Orthorhombic ScVB4 from first principles

ScVB4 was built from ScTaB4 (Immm; itself a constructed crystal) by replacing Ta by V.

Structure relaxed by r2SCAN in our DFT code. Relaxed separately: PBEsol (our DFT code).

Computing times, on virtual CPUs of a shared AMD EPYC server
Method | k-points | One run
r2SCAN (our DFT code) | 15×15×15 | 65 s on 1 CPU
PBEsol (our DFT code) | 15×15×15 | 40 s on 1 CPU
MS0 (VASP) | 15×15×15 | not given
r2SCAN+SOC (our DFT code) | 15×15×15 | 98 s on 2 CPUs
HSE06 (our DFT code) | 12×12×12 | 33 s on 8 CPUs
RPA@r2SCAN (VASP) | n/a | not given
PBEsol+DMFT (w2dynamics) | 14×14×14 | not given
One run is the wall time to compute the 6-atom cell from scratch, at fixed geometry with those k-points, plus any analysis of its bands, orbitals and charges, which differs between methods. The RPA's time for a cell covers about twenty starts of its program, on the primitive cell and several k-meshes, which count as one run. DMFT's k-points and times are for primitive cells, which can have fewer atoms, and one run covers its bands and all the iterations of its loop.

The plasma energy is the unscreened one, from the bands' slopes on the Fermi surface, which was sampled on a fine grid of its own, and not on the k-mesh. It is not the plasmon's energy, which is shifted by transitions between bands. Among metals that have been measured, Drude fits to optical data mostly come within 10% of such values for simple and noble metals. They are up to about 40% lower for transition metals and their compounds, and lower still for strongly correlated ones. The mean over directions is a root mean square. The resistivity is only the part that phonons cause in a perfect, ordered crystal, by the Boltzmann equation with harmonic phonons and no thermal expansion. In tests, half of 74 compounds measured 1.1 to 2 times r2SCAN's value, or 1.2 to 2.1 times PBEsol's, in part from their defects. A quarter measured more, carbides often several times as much, and a few about a third less than was computed. The mean over directions is the inverse of the mean conductivity, and is near a polycrystal's value.

data_ScVB4
_symmetry_space_group_name_H-M 'Immm'
_symmetry_Int_Tables_number 71
_cell_length_a 3.045
_cell_length_b 5.267
_cell_length_c 6.559
_cell_angle_alpha 90
_cell_angle_beta 90
_cell_angle_gamma 90
loop_
_atom_site_label
_atom_site_fract_x
_atom_site_fract_y
_atom_site_fract_z
B1 0 0.3352 0.2484
Sc1 0 0 0
V1 0 0 0.5

At 0 K, r2SCAN finds no imaginary vibration in a supercell of 750 atoms. The RPA's numerical error is about 5 meV per atom in a crystal with a clear gap and 15 in one without, or at times three times that, so it doesn't resolve smaller differences. In RPA@r2SCAN (VASP), at the r2SCAN geometry, this crystal's formation energy from the elements is −0.822 eV/atom.

Formation energy (eV/atom): r2SCAN gives −0.854, PBEsol gives −0.864
Volume per atom (Å³): r2SCAN gives 8.77, PBEsol gives 8.59
Resistivity from phonons at 300 K (mean over directions), in μΩ cm: r2SCAN gives 12.07, PBEsol gives 10.48
Drude plasma energy (mean over directions), in eV: r2SCAN gives 3.05, PBEsol gives 2.94

It has no band gap in r2SCAN, and the states at the Fermi level are mainly V d. It has none in HSE06 either. Dynamical mean-field theory (PBEsol+DMFT in w2dynamics; U = 4.9 eV and J = 0.64 eV on V d) describes the paramagnet at 600 K. Such results depend on U and J. The paramagnet is a Fermi liquid. It has a mass enhancement of 1.2 and no large unscreened d moment.